Relaxed structures from a DFT study of interstitial N at the 1/2⟨110⟩ edge dislocation in Ni (Fm-3m)

They can include metastable forms and reference structures, such as a clean host or a free molecule. Learned potentials proposed many of the starting structures, and made any amorphous part.

The defect in the perfect supercell (NNi288, net moment 182.2 μB), relaxed in RPBE with the first 44 atoms held:
289
Lattice="20.1097 0 0 10.0548 18.4719 0 0 0 8.7077" pbc="T T T"
Ni 7.541 0 0
Ni 12.569 6.157 0
Ni 22.623 6.157 0
Ni 17.596 12.315 0
Ni 6.284 2.052 0.726
Ni 8.798 2.052 0.726
Ni 16.339 8.21 0.726
Ni 18.853 8.21 0.726
Ni 5.027 4.105 1.451
Ni 7.541 4.105 1.451
Ni 10.055 4.105 1.451
Ni 17.596 10.262 1.451
Ni 17.596 16.42 1.451
Ni 7.541 2.052 2.903
Ni 15.082 8.21 2.903
Ni 17.596 8.21 2.903
Ni 20.11 8.21 2.903
Ni 17.596 14.367 2.903
Ni 6.284 4.105 3.628
Ni 8.798 4.105 3.628
Ni 16.339 10.262 3.628
Ni 18.853 10.262 3.628
Ni 7.541 0 4.354
Ni 12.569 6.157 4.354
Ni 22.623 6.157 4.354
Ni 17.596 12.315 4.354
Ni 6.284 2.052 5.08
Ni 8.798 2.052 5.08
Ni 16.339 8.21 5.08
Ni 18.853 8.21 5.08
Ni 5.027 4.105 5.805
Ni 7.541 4.105 5.805
Ni 10.055 4.105 5.805
Ni 17.596 10.262 5.805
Ni 17.596 16.42 5.805
Ni 7.541 2.052 7.257
Ni 15.082 8.21 7.257
Ni 17.596 8.21 7.257
Ni 20.11 8.21 7.257
Ni 17.596 14.367 7.257
Ni 6.284 4.105 7.982
Ni 8.798 4.105 7.982
Ni 16.339 10.262 7.982
Ni 18.853 10.262 7.982
Ni 0.011 0.018 0.003
Ni 2.521 0.003 0.002
Ni 5.031 0.001 0.001
Ni 10.051 0.001 0.001
Ni 12.561 0.004 0.001
Ni 15.071 0.019 0.002
Ni 5.026 6.154 0.001
Ni 7.541 6.152 0.002
Ni 10.056 6.154 0.001
Ni 7.541 12.246 0.006
Ni 1.262 2.06 0.725
Ni 3.773 2.054 0.726
Ni 11.309 2.054 0.726
Ni 13.821 2.061 0.725
Ni 16.334 2.073 0.723
Ni 18.858 2.072 0.723
Ni 6.283 8.2 0.729
Ni 8.799 8.2 0.73
Ni 11.312 8.207 0.727
Ni 13.825 8.21 0.726
Ni 21.366 8.21 0.726
Ni 23.879 8.207 0.727
Ni 11.336 14.367 0.726
Ni 13.837 14.366 0.725
Ni 16.342 14.367 0.725
Ni 18.85 14.367 0.725
Ni 21.355 14.367 0.725
Ni 23.855 14.368 0.725
Ni 8.854 14.323 0.759
Ni 26.336 14.321 0.76
Ni 15.08 4.114 1.449
Ni 17.596 4.116 1.448
Ni 20.112 4.113 1.45
Ni 2.515 4.108 1.452
Ni 12.567 4.108 1.451
Ni 7.541 10.243 1.461
Ni 10.056 10.254 1.455
Ni 12.569 10.261 1.452
Ni 15.083 10.261 1.451
Ni 20.109 10.262 1.451
Ni 22.622 10.262 1.451
Ni 25.136 10.255 1.454
Ni 10.113 16.443 1.475
Ni 12.589 16.422 1.453
Ni 15.09 16.421 1.453
Ni 20.102 16.421 1.452
Ni 22.602 16.423 1.453
Ni 25.079 16.443 1.475
Ni 27.65 16.47 1.508
Ni 1.271 0.012 2.181
Ni 3.778 0.004 2.18
Ni 6.286 0.001 2.178
Ni 8.796 0.001 2.178
Ni 11.304 0.004 2.179
Ni 13.811 0.013 2.18
Ni 16.326 0.022 2.173
Ni 18.865 0.022 2.173
Ni 3.771 6.157 2.178
Ni 6.284 6.154 2.179
Ni 8.798 6.154 2.179
Ni 11.311 6.157 2.178
Ni 13.824 6.16 2.177
Ni 16.339 6.162 2.175
Ni 18.854 6.162 2.175
Ni 21.368 6.16 2.177
Ni 8.798 12.297 2.192
Ni 11.313 12.314 2.176
Ni 13.829 12.313 2.176
Ni 16.341 12.314 2.176
Ni 18.851 12.314 2.176
Ni 21.363 12.314 2.175
Ni 23.879 12.315 2.176
Ni 26.394 12.297 2.192
Ni 2.519 2.057 2.904
Ni 5.03 2.054 2.904
Ni 10.052 2.054 2.904
Ni 12.563 2.058 2.904
Ni 15.078 2.062 2.901
Ni 17.596 2.065 2.895
Ni 20.114 2.062 2.901
Ni 5.027 8.207 2.905
Ni 7.541 8.202 2.908
Ni 10.055 8.206 2.906
Ni 12.569 8.209 2.903
Ni 22.623 8.21 2.903
Ni 10.071 14.367 2.915
Ni 12.581 14.367 2.902
Ni 15.088 14.366 2.902
Ni 20.104 14.367 2.901
Ni 22.611 14.367 2.901
Ni 25.121 14.368 2.915
Ni 27.651 14.346 2.959
Ni 3.772 4.106 3.629
Ni 11.31 4.107 3.629
Ni 13.824 4.109 3.627
Ni 16.339 4.111 3.624
Ni 18.854 4.111 3.624
Ni 21.368 4.108 3.627
Ni 6.284 10.254 3.636
Ni 8.798 10.254 3.636
Ni 11.314 10.259 3.629
Ni 13.827 10.26 3.627
Ni 21.364 10.261 3.627
Ni 23.878 10.26 3.628
Ni 11.33 16.423 3.633
Ni 13.835 16.421 3.63
Ni 16.342 16.42 3.629
Ni 18.85 16.42 3.629
Ni 21.357 16.422 3.63
Ni 23.861 16.424 3.633
Ni 26.376 16.422 3.628
Ni 28.925 16.422 3.627
Ni 0.006 0.006 4.349
Ni 15.076 0.006 4.349
Ni 17.596 0.01 4.334
Ni 22.616 12.311 4.35
Ni 2.521 0.003 4.357
Ni 5.031 0.001 4.356
Ni 10.051 0.002 4.356
Ni 12.562 0.004 4.357
Ni 5.027 6.156 4.355
Ni 7.541 6.154 4.356
Ni 10.055 6.155 4.355
Ni 15.082 6.159 4.352
Ni 17.596 6.161 4.352
Ni 20.11 6.159 4.352
Ni 7.541 12.305 4.373
Ni 10.061 12.308 4.358
Ni 12.575 12.31 4.351
Ni 15.086 12.313 4.352
Ni 20.106 12.313 4.351
Ni 25.13 12.309 4.358
Ni 1.259 2.055 5.079
Ni 3.773 2.054 5.081
Ni 11.309 2.054 5.081
Ni 13.823 2.055 5.079
Ni 16.339 2.061 5.072
Ni 18.853 2.061 5.071
Ni 6.283 8.204 5.083
Ni 8.798 8.204 5.083
Ni 11.314 8.206 5.08
Ni 13.827 8.208 5.079
Ni 21.365 8.208 5.079
Ni 23.878 8.206 5.08
Ni 8.816 14.364 5.079
Ni 11.33 14.363 5.074
Ni 13.835 14.365 5.077
Ni 16.342 14.367 5.079
Ni 18.85 14.367 5.079
Ni 21.356 14.366 5.077
Ni 23.861 14.364 5.074
Ni 26.377 14.364 5.079
Ni 27.65 16.44 5.747
Ni 2.514 4.105 5.805
Ni 12.568 4.105 5.804
Ni 15.082 4.109 5.802
Ni 17.596 4.113 5.8
Ni 20.11 4.108 5.802
Ni 7.541 10.25 5.812
Ni 10.06 10.252 5.806
Ni 12.574 10.257 5.804
Ni 15.085 10.26 5.804
Ni 20.107 10.261 5.804
Ni 22.618 10.257 5.803
Ni 25.132 10.252 5.806
Ni 10.07 16.419 5.792
Ni 12.58 16.419 5.806
Ni 15.088 16.42 5.806
Ni 20.104 16.421 5.806
Ni 22.611 16.42 5.805
Ni 25.121 16.419 5.792
Ni 1.258 0 6.532
Ni 3.773 0.001 6.532
Ni 6.285 0.001 6.532
Ni 8.796 0.001 6.532
Ni 11.308 0.002 6.532
Ni 13.824 0 6.531
Ni 16.339 0.018 6.515
Ni 18.852 0.018 6.515
Ni 3.769 6.155 6.531
Ni 6.283 6.153 6.532
Ni 8.798 6.153 6.532
Ni 11.313 6.154 6.531
Ni 13.826 6.158 6.53
Ni 16.339 6.161 6.528
Ni 18.853 6.161 6.529
Ni 21.366 6.157 6.53
Ni 8.811 12.293 6.534
Ni 11.326 12.302 6.527
Ni 13.833 12.31 6.528
Ni 16.341 12.313 6.53
Ni 18.85 12.313 6.529
Ni 21.359 12.311 6.528
Ni 23.866 12.302 6.526
Ni 26.381 12.293 6.534
Ni 17.596 2.072 7.246
Ni 10.112 14.343 7.231
Ni 25.079 14.344 7.231
Ni 27.652 14.317 7.196
Ni 2.515 2.053 7.256
Ni 5.028 2.053 7.257
Ni 10.054 2.053 7.257
Ni 12.568 2.054 7.256
Ni 15.081 2.061 7.252
Ni 20.111 2.06 7.253
Ni 5.025 8.201 7.258
Ni 7.541 8.199 7.26
Ni 10.057 8.201 7.258
Ni 12.57 8.207 7.256
Ni 22.622 8.207 7.256
Ni 12.589 14.364 7.254
Ni 15.09 14.365 7.255
Ni 20.102 14.366 7.255
Ni 22.602 14.364 7.253
Ni 26.335 16.465 7.948
Ni 28.965 16.465 7.948
Ni 3.771 4.104 7.982
Ni 11.312 4.104 7.982
Ni 13.825 4.108 7.98
Ni 16.338 4.114 7.978
Ni 18.854 4.114 7.978
Ni 21.367 4.108 7.981
Ni 6.279 10.242 7.984
Ni 8.803 10.242 7.984
Ni 11.316 10.254 7.982
Ni 13.827 10.26 7.982
Ni 21.364 10.261 7.981
Ni 23.875 10.254 7.982
Ni 11.336 16.418 7.982
Ni 13.837 16.42 7.983
Ni 16.342 16.419 7.982
Ni 18.85 16.42 7.982
Ni 21.355 16.421 7.983
Ni 23.855 16.419 7.981
Ni 17.596 0.068 8.701
Ni 15.082 6.161 8.707
Ni 17.596 6.163 8.706
Ni 20.111 6.161 8.707
Ni 10.066 12.296 8.705
Ni 12.576 12.311 8.706
Ni 15.086 12.313 8.707
Ni 20.106 12.314 8.707
Ni 22.616 12.312 8.706
Ni 25.125 12.296 8.704
N 27.65 15.393 8.706
